Relaxed structures: Pnma Co2Si(100) on Pmc21 InGaN2(110) [wurtzite (10-10)]

3 cells of Co2Si(100) on 2 of InGaN2(110), with [001] along [1-10]; the film is strained by −0.7% and −3.5% in the plane and +1.8% along its normal. The learned potential PET-MAD placed the film on the substrate, for up to three pairs of terminations. DFT then relaxed up to 6 Å on each side of the interface, with the rest of the substrate held and the rest of the film rigid, and the same atoms of each slab alone.

The interface (60 Co, 32 Ga, 32 In, 64 N and 30 Si atoms), relaxed in r2SCAN+rVV10:
218
Lattice="0 6.7356 0 -10.8993 0 0 0 0 48" pbc="T T F"
N -6.254 5.939 6.949
N -0.804 5.939 6.949
N -6.003 2.797 6.969
N -0.553 2.797 6.969
In -8.043 2.738 7.063
In -2.593 2.738 7.063
Ga -8.029 6.052 7.291
Ga -2.579 6.052 7.291
In -5.474 0.948 7.798
In -0.024 0.948 7.798
Ga -5.49 4.426 7.799
Ga -0.04 4.426 7.799
N -8.984 4.494 7.767
N -3.535 4.494 7.767
N -8.771 0.937 7.954
N -3.321 0.937 7.954
In -8.166 4.386 9.835
In -2.716 4.386 9.835
N -5.998 4.467 9.777
N -0.549 4.467 9.777
N -6.225 0.874 9.863
N -0.775 0.874 9.863
Ga -8.153 0.976 9.885
Ga -2.704 0.976 9.885
N -8.958 6.156 10.702
N -3.508 6.156 10.702
N -8.74 2.582 10.835
In -5.466 2.638 10.772
N -3.29 2.582 10.835
In -0.016 2.638 10.772
Ga -5.46 6.076 10.756
Ga -0.01 6.076 10.756
Ga -8.167 2.631 12.729
Ga -2.717 2.631 12.729
In -8.173 6.063 12.692
N -6.003 6.12 12.659
In -2.724 6.063 12.692
N -0.553 6.12 12.659
N -6.223 2.545 12.777
N -0.774 2.545 12.777
N -8.948 1.088 13.61
N -3.499 1.088 13.61
Ga -10.892 1.003 13.659
Ga -5.442 1.003 13.659
N -8.728 4.249 13.728
N -3.278 4.249 13.728
In -10.898 4.306 13.695
In -5.449 4.306 13.695
In -8.173 0.985 15.593
N -6.003 1.042 15.56
In -2.724 0.985 15.593
N -0.553 1.042 15.56
Ga -8.167 4.288 15.63
Ga -2.717 4.288 15.63
N -6.223 4.202 15.679
N -0.774 4.202 15.679
N -8.948 2.746 16.511
N -3.499 2.746 16.511
Ga -10.892 2.66 16.56
Ga -5.442 2.66 16.56
N -8.728 5.906 16.629
N -3.278 5.906 16.629
In -10.898 5.963 16.597
In -5.449 5.963 16.597
In -8.173 2.642 18.494
In -2.724 2.642 18.494
N -6.003 2.699 18.461
N -0.553 2.699 18.461
Ga -8.167 5.946 18.531
Ga -2.717 5.946 18.531
N -6.223 5.86 18.58
N -0.774 5.86 18.58
N -8.948 4.403 19.412
N -3.499 4.403 19.412
N -8.728 0.828 19.53
N -3.278 0.828 19.53
In -10.898 0.885 19.498
In -5.449 0.885 19.498
Ga -10.892 4.317 19.461
Ga -5.442 4.317 19.461
Ga -8.167 0.867 21.432
Ga -2.717 0.867 21.432
In -8.173 4.299 21.395
In -2.724 4.299 21.395
N -6.003 4.357 21.362
N -0.553 4.357 21.362
N -6.223 0.781 21.481
N -0.774 0.781 21.481
N -8.948 6.06 22.313
N -3.499 6.06 22.313
In -10.898 2.542 22.399
N -8.728 2.485 22.431
In -5.449 2.542 22.399
N -3.278 2.485 22.431
Ga -10.892 5.975 22.362
Ga -5.442 5.975 22.362
N -6.018 6.007 24.244
N -0.555 6.011 24.233
Ga -8.165 2.525 24.35
Ga -2.726 2.498 24.307
In -2.728 5.935 24.305
In -8.181 5.999 24.309
N -0.776 2.446 24.367
N -6.224 2.49 24.397
Ga -10.884 0.889 25.201
Ga -5.459 0.894 25.193
N -3.517 0.968 25.188
N -8.941 1.005 25.307
N -3.31 4.091 25.291
In -10.895 4.216 25.277
N -8.714 4.159 25.323
In -5.456 4.247 25.352
N -6.138 0.892 27.011
N -0.556 0.918 27.049
In -2.707 0.9 27.179
Ga -2.764 4.035 27.184
N -0.817 4.102 27.215
Ga -8.164 4.227 27.195
In -8.285 0.852 27.384
N -6.241 4.221 27.444
Ga -5.561 2.471 27.945
Ga -0.05 2.541 28.032
N -3.202 5.72 27.997
N -3.644 2.539 28.105
N -8.989 2.794 28.227
N -8.879 5.672 28.314
In -0.253 5.934 28.301
In -5.33 6.133 28.318
Co -9.589 4.214 29.544
Co -6.24 4.181 29.591
Co -2.656 5.298 29.71
Co -8.04 2.175 29.854
Co -4.32 2.101 29.959
Co -8.016 6.2 29.998
Co -0.672 1.948 30.2
Si -6.293 0.827 30.722
Si -0.696 4.116 30.781
Co -4.479 6.319 30.769
Co -0.736 6.33 30.767
Si -9.701 0.708 30.885
Si -4.388 4.111 30.884
Si -2.598 0.772 30.951
Si -7.966 4.142 31.017
Co -2.519 2.998 31.442
Co -9.804 2.846 31.572
Co -6.186 2.863 31.587
Co -9.756 5.306 32.003
Co -6.291 5.354 32.012
Co -2.567 5.302 32.115
Co -7.983 1.314 32.319
Co -4.352 1.455 32.397
Co -0.763 1.424 32.513
Co -4.369 3.811 33.127
Co -0.722 3.809 33.085
Co -8.005 3.752 33.178
Si -4.389 6.053 33.233
Si -8.011 5.996 33.327
Si -0.724 6.025 33.251
Si -2.546 2.632 33.661
Si -9.84 2.641 33.787
Si -6.169 2.65 33.797
Co -9.825 0.424 33.896
Co -6.179 0.429 33.893
Co -2.555 0.414 33.924
Co -9.827 4.825 34.519
Co -6.18 4.833 34.528
Co -2.544 4.801 34.526
Co -8.003 1.87 34.883
Co -4.351 1.885 34.892
Co -0.755 1.892 34.92
Co -8.001 6.266 35.558
Co -4.368 6.266 35.558
Co -0.735 6.266 35.558
Si -8.001 4.039 35.722
Si -4.368 4.039 35.722
Si -0.735 4.039 35.722
Si -9.817 0.67 36.166
Si -6.184 0.67 36.166
Si -2.551 0.67 36.166
Co -9.819 2.903 36.35
Co -6.186 2.903 36.35
Co -2.552 2.903 36.35
Co -9.818 5.228 36.969
Co -6.185 5.228 36.969
Co -2.552 5.228 36.969
Co -8.001 1.469 37.31
Co -4.368 1.469 37.31
Co -0.735 1.469 37.31
Co -8.003 3.783 38.015
Co -4.37 3.783 38.015
Co -0.736 3.783 38.015
Si -8.001 6.026 38.053
Si -4.368 6.026 38.053
Si -0.735 6.026 38.053
Co -9.819 0.427 38.667
Co -6.186 0.427 38.667
Co -2.552 0.427 38.667
Si -9.817 2.686 38.666
Si -6.184 2.686 38.666
Si -2.551 2.686 38.666
Co -9.818 4.864 39.434
Co -6.185 4.864 39.434
Co -2.552 4.864 39.434
Co -8.002 1.807 39.764
Co -4.369 1.807 39.764
Co -0.735 1.807 39.764
Co -7.999 6.262 40.283
Co -4.366 6.262 40.283
Co -0.733 6.262 40.283
Si -8.003 3.998 40.464
Si -4.37 3.998 40.464
Si -0.737 3.998 40.464
Si -9.816 0.685 40.912
Si -6.183 0.685 40.912
Si -2.549 0.685 40.912
Co -9.819 2.884 41.105
Co -6.186 2.884 41.105
Co -2.553 2.884 41.105

The strained slab of Pnma Co2Si(100) alone (60 Co and 30 Si atoms), relaxed in r2SCAN+rVV10:
90
Lattice="0 6.7356 0 -10.8993 0 0 0 0 25.6" pbc="T T F"
Co -9.816 5.083 7.145
Co -6.182 5.083 7.145
Co -2.55 5.083 7.145
Co -7.999 1.792 7.344
Co -4.366 1.792 7.344
Co -0.733 1.792 7.344
Si -7.999 3.962 7.92
Si -4.366 3.962 7.92
Si -0.733 3.962 7.92
Si -9.816 0.679 8.068
Si -6.182 0.679 8.068
Si -2.549 0.679 8.068
Co -7.999 6.191 8.274
Co -4.366 6.191 8.274
Co -0.733 6.191 8.274
Co -9.816 2.893 8.695
Co -6.183 2.893 8.695
Co -2.549 2.893 8.695
Co -9.816 5.231 9.444
Co -6.183 5.231 9.444
Co -2.549 5.231 9.444
Co -7.999 1.423 9.706
Co -4.366 1.423 9.706
Co -0.733 1.423 9.706
Co -7.999 3.782 10.316
Co -4.366 3.782 10.316
Co -0.733 3.782 10.316
Si -7.999 6.019 10.605
Si -4.366 6.019 10.605
Si -0.733 6.019 10.605
Si -9.816 2.622 10.936
Si -6.183 2.622 10.936
Si -2.549 2.622 10.936
Co -9.816 0.42 11.214
Co -6.182 0.42 11.214
Co -2.549 0.42 11.214
Co -9.816 4.777 11.812
Co -6.182 4.777 11.812
Co -2.549 4.777 11.812
Co -7.999 1.913 12.168
Co -4.366 1.913 12.168
Co -0.733 1.913 12.168
Co -7.999 6.272 12.853
Co -4.366 6.272 12.853
Co -0.733 6.272 12.853
Si -7.999 4.045 13.018
Si -4.366 4.045 13.018
Si -0.733 4.045 13.018
Si -9.815 0.676 13.461
Si -6.181 0.676 13.461
Si -2.548 0.676 13.461
Co -9.816 2.909 13.646
Co -6.183 2.909 13.646
Co -2.55 2.909 13.646
Co -9.816 5.234 14.265
Co -6.183 5.234 14.265
Co -2.55 5.234 14.265
Co -7.998 1.475 14.605
Co -4.365 1.475 14.605
Co -0.732 1.475 14.605
Co -8 3.789 15.31
Co -4.367 3.789 15.31
Co -0.734 3.789 15.31
Si -7.999 6.032 15.348
Si -4.366 6.032 15.348
Si -0.733 6.032 15.348
Co -9.816 0.433 15.963
Co -6.183 0.433 15.963
Co -2.55 0.433 15.963
Si -9.815 2.692 15.961
Si -6.182 2.692 15.961
Si -2.549 2.692 15.961
Co -9.816 4.87 16.73
Co -6.183 4.87 16.73
Co -2.55 4.87 16.73
Co -7.999 1.813 17.06
Co -4.366 1.813 17.06
Co -0.733 1.813 17.06
Co -7.997 6.268 17.579
Co -4.364 6.268 17.579
Co -0.731 6.268 17.579
Si -8.001 4.004 17.76
Si -4.367 4.004 17.76
Si -0.734 4.004 17.76
Si -9.813 0.691 18.208
Si -6.18 0.691 18.208
Si -2.547 0.691 18.208
Co -9.817 2.89 18.401
Co -6.184 2.89 18.401
Co -2.551 2.89 18.401

The interface (60 Co, 32 Ga, 32 In, 64 N and 30 Si atoms), relaxed in r2SCAN+rVV10:
218
Lattice="0 6.7356 0 -10.8993 0 0 0 0 48" pbc="T T F"
N -6.003 2.797 6.837
N -0.553 2.797 6.837
N -6.254 5.939 6.817
N -0.804 5.939 6.817
In -8.043 2.738 6.931
In -2.593 2.738 6.931
Ga -8.029 6.052 7.158
Ga -2.579 6.052 7.158
N -8.984 4.494 7.635
N -3.535 4.494 7.635
In -5.474 0.948 7.666
In -0.024 0.948 7.666
Ga -5.49 4.426 7.667
Ga -0.04 4.426 7.667
N -8.771 0.937 7.822
N -3.321 0.937 7.822
N -5.998 4.467 9.644
N -0.549 4.467 9.644
N -6.225 0.874 9.73
N -0.775 0.874 9.73
In -8.166 4.386 9.703
In -2.716 4.386 9.703
Ga -8.153 0.976 9.753
Ga -2.704 0.976 9.753
In -5.466 2.638 10.64
In -0.016 2.638 10.64
Ga -5.46 6.076 10.623
Ga -0.01 6.076 10.623
N -8.958 6.156 10.569
N -3.508 6.156 10.569
N -8.74 2.582 10.702
N -3.29 2.582 10.702
N -6.003 6.12 12.527
N -0.553 6.12 12.527
N -6.223 2.545 12.645
N -0.774 2.545 12.645
Ga -8.167 2.631 12.596
Ga -2.717 2.631 12.596
In -8.173 6.063 12.559
In -2.724 6.063 12.559
Ga -10.892 1.003 13.526
Ga -5.442 1.003 13.526
N -8.948 1.088 13.477
N -3.499 1.088 13.477
N -8.728 4.249 13.596
N -3.278 4.249 13.596
In -10.898 4.306 13.563
In -5.449 4.306 13.563
N -6.003 1.042 15.428
N -0.553 1.042 15.428
In -8.173 0.985 15.46
In -2.724 0.985 15.46
N -6.223 4.202 15.546
N -0.774 4.202 15.546
Ga -8.167 4.288 15.497
Ga -2.717 4.288 15.497
Ga -10.892 2.66 16.427
N -8.948 2.746 16.378
Ga -5.442 2.66 16.427
N -3.499 2.746 16.378
N -8.728 5.906 16.497
N -3.278 5.906 16.497
In -10.898 5.963 16.464
In -5.449 5.963 16.464
N -6.003 2.699 18.329
N -0.553 2.699 18.329
In -8.173 2.642 18.361
In -2.724 2.642 18.361
Ga -8.167 5.946 18.398
N -6.223 5.86 18.447
Ga -2.717 5.946 18.398
N -0.774 5.86 18.447
Ga -10.892 4.317 19.328
Ga -5.442 4.317 19.328
N -8.948 4.403 19.279
N -3.499 4.403 19.279
N -8.728 0.828 19.398
N -3.278 0.828 19.398
In -10.898 0.885 19.365
In -5.449 0.885 19.365
N -6.003 4.357 21.23
N -0.553 4.357 21.23
N -6.223 0.781 21.348
N -0.774 0.781 21.348
Ga -8.167 0.867 21.299
Ga -2.717 0.867 21.299
In -8.173 4.299 21.263
In -2.724 4.299 21.263
Ga -10.892 5.975 22.23
Ga -5.442 5.975 22.23
N -8.948 6.06 22.181
N -3.499 6.06 22.181
In -10.898 2.542 22.266
N -8.728 2.485 22.299
In -5.449 2.542 22.266
N -3.278 2.485 22.299
N -6.019 5.981 24.122
N -0.555 6.006 24.116
N -0.781 2.435 24.241
Ga -8.167 2.511 24.214
Ga -2.731 2.519 24.182
In -8.184 5.979 24.175
In -2.728 5.958 24.156
N -6.226 2.44 24.264
Ga -10.881 0.885 25.095
Ga -5.461 0.858 25.081
N -8.941 0.99 25.134
N -3.522 0.985 25.055
N -3.352 4.134 25.125
In -10.846 4.197 25.119
N -8.681 4.144 25.203
In -5.515 4.201 25.234
N -6.025 0.818 26.958
In -2.759 0.863 27.048
N -0.617 0.902 26.951
N -0.836 4.071 27.032
Ga -2.754 4.191 26.972
In -8.22 0.841 27.194
Ga -8.234 4.199 27.157
N -6.268 4.047 27.348
Ga -5.356 2.381 27.866
Ga -0.134 2.507 27.869
N -9.091 2.652 27.924
N -3.447 2.663 27.94
N -8.944 5.759 28.047
N -3.197 5.756 28.013
In -0.25 5.856 28.062
In -5.371 5.875 28.227
Co -2.507 3.069 29.532
Co -9.431 3.116 29.67
Co -6.073 3.587 29.72
Co -2.357 5.613 29.837
Co -9.496 5.612 29.947
Si -6.006 1.343 30.311
Si -2.292 1.01 30.449
Si -9.618 1.004 30.527
Si -0.505 4.485 30.518
Co -5.98 5.864 30.646
Si -4.145 4.573 30.771
Si -7.794 4.567 30.871
Co -0.508 2.298 30.966
Co -7.823 2.33 31.145
Co -4.131 2.342 31.059
Co -4.024 0.005 31.636
Co -0.525 6.59 31.565
Co -7.879 0.015 31.685
Co -2.273 3.893 31.932
Co -9.674 3.876 32.004
Co -5.953 3.779 32.086
Co -5.959 1.399 32.603
Co -9.617 1.473 32.736
Co -2.311 1.484 32.669
Si -5.952 5.948 32.947
Si -9.624 5.978 32.893
Si -2.313 5.989 32.899
Si -0.521 2.643 33.23
Si -4.147 2.586 33.288
Si -7.772 2.573 33.357
Co -7.798 4.8 33.473
Co -4.123 4.806 33.48
Co -0.524 4.836 33.539
Co -7.777 0.418 34.115
Co -4.141 0.434 34.097
Co -0.525 0.448 34.105
Co -9.615 3.34 34.489
Co -5.953 3.325 34.494
Co -2.322 3.332 34.469
Co -9.599 5.691 35.148
Co -2.333 5.688 35.149
Co -5.964 5.685 35.163
Si -9.598 1.179 35.315
Si -5.965 1.179 35.315
Si -2.332 1.179 35.315
Si -7.781 4.547 35.767
Si -4.148 4.547 35.767
Si -0.515 4.547 35.767
Co -7.782 2.321 35.931
Co -4.149 2.321 35.931
Co -0.516 2.321 35.931
Co -7.781 6.725 36.556
Co -4.148 6.725 36.556
Co -0.515 6.725 36.556
Co -9.598 3.757 36.918
Co -5.965 3.757 36.918
Co -2.332 3.757 36.918
Co -9.598 1.433 37.602
Co -5.965 1.433 37.602
Co -2.332 1.433 37.602
Si -9.597 5.932 37.659
Si -5.964 5.932 37.659
Si -2.331 5.932 37.659
Si -7.781 2.577 38.213
Si -4.148 2.577 38.213
Si -0.514 2.577 38.213
Co -7.782 4.812 38.305
Co -4.149 4.812 38.305
Co -0.516 4.812 38.305
Co -7.781 0.405 38.976
Co -4.147 0.405 38.976
Co -0.514 0.405 38.976
Co -9.598 3.385 39.382
Co -5.965 3.385 39.382
Co -2.332 3.385 39.382
Co -9.598 5.683 39.902
Co -5.965 5.683 39.902
Co -2.332 5.683 39.902
Si -9.597 1.154 40.285
Si -5.964 1.154 40.285
Si -2.331 1.154 40.285
Si -7.781 4.531 40.601
Si -4.148 4.531 40.601
Si -0.515 4.531 40.601
Co -7.781 2.33 40.666
Co -4.148 2.33 40.666
Co -0.515 2.33 40.666
Co -7.78 6.714 41.225
Co -4.147 6.714 41.225
Co -0.514 6.714 41.225

The strained slab of Pnma Co2Si(100) alone (60 Co and 30 Si atoms), relaxed in r2SCAN+rVV10:
90
Lattice="0 6.7356 0 -10.8993 0 0 0 0 25.6" pbc="T T F"
Co -9.61 3.326 7.08
Co -5.979 3.326 7.082
Co -2.347 3.325 7.08
Co -9.611 5.661 7.648
Co -5.979 5.661 7.649
Co -2.346 5.661 7.647
Si -9.611 1.141 7.661
Si -5.979 1.14 7.661
Si -2.346 1.14 7.661
Si -0.529 4.509 8.048
Si -7.795 4.512 8.058
Si -4.162 4.511 8.056
Co -7.795 2.308 8.406
Co -4.163 2.308 8.406
Co -0.529 2.307 8.404
Co -7.795 0.016 8.91
Co -4.162 0.015 8.909
Co -0.529 0.014 8.908
Co -2.344 3.756 9.35
Co -9.614 3.755 9.35
Co -5.978 3.755 9.351
Co -9.612 1.427 9.984
Co -5.979 1.427 9.985
Co -2.345 1.427 9.984
Si -9.612 5.934 10.094
Si -5.979 5.934 10.095
Si -2.345 5.934 10.094
Si -7.796 2.558 10.642
Si -4.162 2.558 10.641
Si -0.529 2.559 10.64
Co -7.796 4.79 10.736
Co -4.162 4.79 10.737
Co -0.529 4.791 10.739
Co -7.795 0.389 11.38
Co -4.162 0.389 11.38
Co -0.529 0.39 11.379
Co -9.612 3.318 11.778
Co -5.979 3.318 11.778
Co -2.346 3.318 11.778
Co -9.612 5.665 12.391
Co -5.979 5.665 12.391
Co -2.346 5.665 12.391
Si -9.612 1.155 12.582
Si -5.979 1.155 12.582
Si -2.346 1.155 12.582
Si -7.795 4.523 13.034
Si -4.162 4.523 13.034
Si -0.529 4.523 13.034
Co -7.796 2.297 13.198
Co -4.162 2.297 13.198
Co -0.529 2.297 13.198
Co -7.795 6.7 13.823
Co -4.162 6.7 13.823
Co -0.529 6.7 13.823
Co -9.612 3.733 14.185
Co -5.979 3.733 14.185
Co -2.346 3.733 14.185
Co -9.612 1.409 14.87
Co -5.979 1.409 14.87
Co -2.346 1.409 14.87
Si -9.611 5.908 14.926
Si -5.978 5.908 14.926
Si -2.345 5.908 14.926
Si -7.794 2.553 15.48
Si -4.161 2.553 15.48
Si -0.528 2.553 15.48
Co -7.796 4.788 15.572
Co -4.163 4.788 15.572
Co -0.529 4.788 15.572
Co -7.794 0.381 16.243
Co -4.161 0.381 16.243
Co -0.528 0.381 16.243
Co -9.612 3.361 16.649
Co -5.979 3.361 16.649
Co -2.345 3.361 16.649
Co -9.612 5.658 17.169
Co -5.979 5.658 17.169
Co -2.345 5.658 17.169
Si -9.611 1.129 17.552
Si -5.978 1.129 17.552
Si -2.345 1.129 17.552
Co -7.795 2.306 17.933
Co -4.162 2.306 17.933
Co -0.529 2.306 17.933
Si -7.795 4.506 17.868
Si -4.162 4.506 17.868
Si -0.529 4.506 17.868
Co -7.794 6.69 18.492
Co -4.161 6.69 18.492
Co -0.527 6.69 18.492

The interface (60 Co, 32 Ga, 32 In, 64 N and 30 Si atoms), relaxed in r2SCAN+rVV10:
218
Lattice="0 6.7356 0 -10.8993 0 0 0 0 48" pbc="T T F"
N -6.254 5.939 6.832
N -0.804 5.939 6.832
In -8.043 2.738 6.946
In -2.593 2.738 6.946
N -6.003 2.797 6.852
N -0.553 2.797 6.852
Ga -8.029 6.052 7.174
Ga -2.579 6.052 7.174
In -5.474 0.948 7.681
In -0.024 0.948 7.681
Ga -5.49 4.426 7.682
Ga -0.04 4.426 7.682
N -8.984 4.494 7.65
N -3.535 4.494 7.65
N -8.771 0.937 7.838
N -3.321 0.937 7.838
N -6.225 0.874 9.746
N -0.775 0.874 9.746
In -8.166 4.386 9.718
In -2.716 4.386 9.718
N -5.998 4.467 9.66
N -0.549 4.467 9.66
Ga -8.153 0.976 9.768
Ga -2.704 0.976 9.768
Ga -5.46 6.076 10.639
Ga -0.01 6.076 10.639
N -8.958 6.156 10.585
N -3.508 6.156 10.585
N -8.74 2.582 10.718
In -5.466 2.638 10.655
N -3.29 2.582 10.718
In -0.016 2.638 10.655
N -6.003 6.12 12.542
N -0.553 6.12 12.542
Ga -8.167 2.631 12.612
Ga -2.717 2.631 12.612
In -8.173 6.063 12.575
In -2.724 6.063 12.575
N -6.223 2.545 12.661
N -0.774 2.545 12.661
Ga -10.892 1.003 13.542
Ga -5.442 1.003 13.542
N -8.948 1.088 13.493
N -3.499 1.088 13.493
N -8.728 4.249 13.611
N -3.278 4.249 13.611
In -10.898 4.306 13.579
In -5.449 4.306 13.579
N -6.003 1.042 15.443
N -0.553 1.042 15.443
In -8.173 0.985 15.476
In -2.724 0.985 15.476
Ga -8.167 4.288 15.513
Ga -2.717 4.288 15.513
N -6.223 4.202 15.562
N -0.774 4.202 15.562
Ga -10.892 2.66 16.443
N -8.948 2.746 16.394
Ga -5.442 2.66 16.443
N -3.499 2.746 16.394
N -8.728 5.906 16.512
N -3.278 5.906 16.512
In -10.898 5.963 16.48
In -5.449 5.963 16.48
N -6.003 2.699 18.344
N -0.553 2.699 18.344
In -8.173 2.642 18.377
In -2.724 2.642 18.377
Ga -8.167 5.946 18.414
Ga -2.717 5.946 18.414
N -6.223 5.86 18.463
N -0.774 5.86 18.463
Ga -10.892 4.317 19.344
Ga -5.442 4.317 19.344
N -8.948 4.403 19.295
N -3.499 4.403 19.295
N -8.728 0.828 19.413
N -3.278 0.828 19.413
In -10.898 0.885 19.381
In -5.449 0.885 19.381
N -6.003 4.357 21.245
N -0.553 4.357 21.245
Ga -8.167 0.867 21.315
Ga -2.717 0.867 21.315
In -8.173 4.299 21.278
In -2.724 4.299 21.278
N -6.223 0.781 21.364
N -0.774 0.781 21.364
Ga -10.892 5.975 22.245
Ga -5.442 5.975 22.245
N -8.948 6.06 22.196
N -3.499 6.06 22.196
In -10.898 2.542 22.282
N -8.728 2.485 22.315
In -5.449 2.542 22.282
N -3.278 2.485 22.315
N -6.013 6.014 24.114
N -0.564 6.028 24.129
Ga -8.173 2.507 24.203
Ga -2.723 2.527 24.229
In -8.181 5.965 24.179
In -2.73 5.983 24.201
N -6.227 2.448 24.262
N -0.78 2.449 24.266
Ga -5.444 0.881 25.093
Ga -0.005 0.897 25.123
N -8.958 0.98 25.128
N -3.5 1.002 25.148
N -8.775 4.124 25.145
In -5.415 4.225 25.14
N -3.258 4.15 25.237
In -0.046 4.227 25.183
N -6.087 0.876 26.935
N -0.555 0.952 27.016
Ga -8.182 4.13 26.986
In -8.228 0.851 27.146
N -6.263 4.162 27.086
In -2.746 0.95 27.193
Ga -2.761 4.204 27.189
N -0.789 4.167 27.186
Ga -5.568 2.531 27.77
Ga -10.862 2.586 27.981
N -8.902 2.671 28.044
N -3.668 2.691 28.036
N -8.737 5.675 28.045
N -3.319 5.826 28.118
In -5.551 5.923 28.168
In -0.041 5.963 28.199
Si -8.294 5.204 29.734
Co -8.205 2.728 29.822
Co -4.457 2.559 29.863
Co -2.68 5.993 29.958
Co -0.992 2.459 30.096
Si -0.968 4.63 30.306
Si -4.484 4.73 30.34
Si -6.351 1.443 30.39
Si -10.009 1.455 30.523
Co -6.376 5.853 30.644
Si -2.79 1.408 30.727
Co -10.103 5.943 30.818
Co -9.995 3.624 31.291
Co -6.398 3.591 31.302
Co -2.753 3.711 31.388
Co -8.165 0.637 31.533
Co -4.597 0.519 31.607
Co -0.985 0.505 31.678
Co -8.236 5.035 32.209
Si -4.593 2.716 32.373
Si -0.93 2.713 32.449
Si -8.2 2.782 32.455
Co -0.896 4.949 32.517
Co -4.64 4.955 32.541
Si -2.777 6.117 32.697
Si -6.433 6.142 32.942
Co -10.008 1.601 33.036
Co -6.394 1.619 33.072
Co -2.787 1.623 33.096
Si -10.009 6.106 33.08
Co -9.983 3.917 33.771
Co -6.464 3.95 33.756
Co -2.763 3.973 33.79
Co -8.199 0.159 34.103
Co -4.561 0.151 34.108
Co -0.989 0.154 34.116
Co -4.592 2.502 34.705
Co -0.95 2.492 34.733
Co -8.219 2.487 34.757
Si -8.22 4.726 34.933
Si -4.594 4.718 34.948
Si -0.945 4.715 34.945
Si -10.035 1.355 35.373
Si -6.402 1.355 35.373
Si -2.769 1.355 35.373
Co -10.036 5.865 35.537
Co -6.402 5.865 35.537
Co -2.769 5.865 35.537
Co -10.034 3.51 36.205
Co -6.401 3.51 36.205
Co -2.768 3.51 36.205
Co -8.219 0.611 36.538
Co -4.586 0.611 36.538
Co -0.953 0.611 36.538
Co -8.219 4.973 37.18
Co -4.586 4.973 37.18
Co -0.953 4.973 37.18
Si -8.218 2.756 37.395
Si -4.585 2.756 37.395
Si -0.952 2.756 37.395
Si -10.035 6.126 37.758
Si -6.402 6.126 37.758
Si -2.768 6.126 37.758
Co -10.036 1.625 38.051
Co -6.402 1.625 38.051
Co -2.769 1.625 38.051
Co -10.034 3.986 38.651
Co -6.401 3.986 38.651
Co -2.768 3.986 38.651
Co -8.217 0.159 38.906
Co -4.584 0.159 38.906
Co -0.951 0.159 38.906
Co -8.218 2.504 39.658
Co -4.585 2.504 39.658
Co -0.952 2.504 39.658
Co -10.034 5.96 40.115
Co -6.401 5.96 40.115
Co -2.768 5.96 40.115
Si -8.216 4.716 40.193
Si -4.583 4.716 40.193
Si -0.95 4.716 40.193
Si -10.035 1.462 40.426
Si -6.402 1.462 40.426
Si -2.769 1.462 40.426
Co -10.034 3.643 40.991
Co -6.401 3.643 40.991
Co -2.768 3.643 40.991
Co -8.217 0.306 41.186
Co -4.584 0.306 41.186
Co -0.951 0.306 41.186

The strained slab of Pnma Co2Si(100) alone (60 Co and 30 Si atoms), relaxed in r2SCAN+rVV10:
90
Lattice="0 6.7356 0 -10.8993 0 0 0 0 25.6" pbc="T T F"
Co -8.221 2.532 7.21
Co -4.588 2.532 7.21
Co -0.955 2.531 7.21
Si -8.221 4.724 7.364
Si -4.588 4.723 7.364
Si -0.955 4.722 7.363
Si -10.037 1.399 7.783
Si -6.405 1.399 7.782
Si -2.772 1.399 7.783
Co -10.038 5.879 8.019
Co -6.404 5.879 8.021
Co -2.771 5.879 8.019
Co -10.038 3.603 8.521
Co -6.404 3.603 8.521
Co -2.771 3.603 8.52
Co -8.221 0.543 8.843
Co -4.588 0.543 8.843
Co -0.955 0.543 8.844
Si -8.221 2.719 9.611
Si -4.588 2.72 9.612
Si -0.955 2.72 9.612
Co -8.221 4.974 9.625
Co -4.588 4.975 9.625
Co -0.955 4.975 9.624
Si -10.038 6.122 10.232
Si -6.405 6.121 10.234
Si -2.771 6.122 10.232
Co -10.038 1.622 10.285
Co -6.405 1.622 10.284
Co -2.771 1.622 10.285
Co -10.038 3.943 10.972
Co -6.405 3.942 10.972
Co -2.771 3.943 10.972
Co -8.222 0.175 11.332
Co -4.588 0.175 11.332
Co -0.955 0.175 11.332
Co -8.221 2.507 11.938
Co -4.588 2.507 11.938
Co -0.955 2.507 11.938
Si -8.221 4.727 12.143
Si -4.588 4.727 12.143
Si -0.955 4.727 12.143
Si -10.038 1.366 12.585
Si -6.404 1.366 12.585
Si -2.771 1.366 12.585
Co -10.038 5.875 12.749
Co -6.405 5.875 12.749
Co -2.772 5.875 12.749
Co -10.037 3.521 13.417
Co -6.404 3.521 13.417
Co -2.771 3.521 13.417
Co -8.222 0.621 13.75
Co -4.589 0.621 13.75
Co -0.956 0.621 13.75
Co -8.222 4.984 14.392
Co -4.589 4.984 14.392
Co -0.955 4.984 14.392
Si -8.221 2.767 14.607
Si -4.588 2.767 14.607
Si -0.954 2.767 14.607
Si -10.037 6.136 14.97
Si -6.404 6.136 14.97
Si -2.771 6.136 14.97
Co -10.038 1.636 15.263
Co -6.405 1.636 15.263
Co -2.772 1.636 15.263
Co -10.037 3.997 15.863
Co -6.404 3.997 15.863
Co -2.77 3.997 15.863
Co -8.22 0.17 16.118
Co -4.587 0.17 16.118
Co -0.954 0.17 16.118
Co -8.221 2.514 16.87
Co -4.588 2.514 16.87
Co -0.955 2.514 16.87
Co -10.037 5.971 17.327
Co -6.404 5.971 17.327
Co -2.771 5.971 17.327
Si -8.219 4.727 17.405
Si -4.586 4.727 17.405
Si -0.953 4.727 17.405
Si -10.038 1.472 17.637
Si -6.404 1.472 17.637
Si -2.771 1.472 17.637
Co -10.036 3.653 18.203
Co -6.403 3.653 18.203
Co -2.77 3.653 18.203
Co -8.22 0.316 18.398
Co -4.587 0.316 18.398
Co -0.954 0.316 18.398
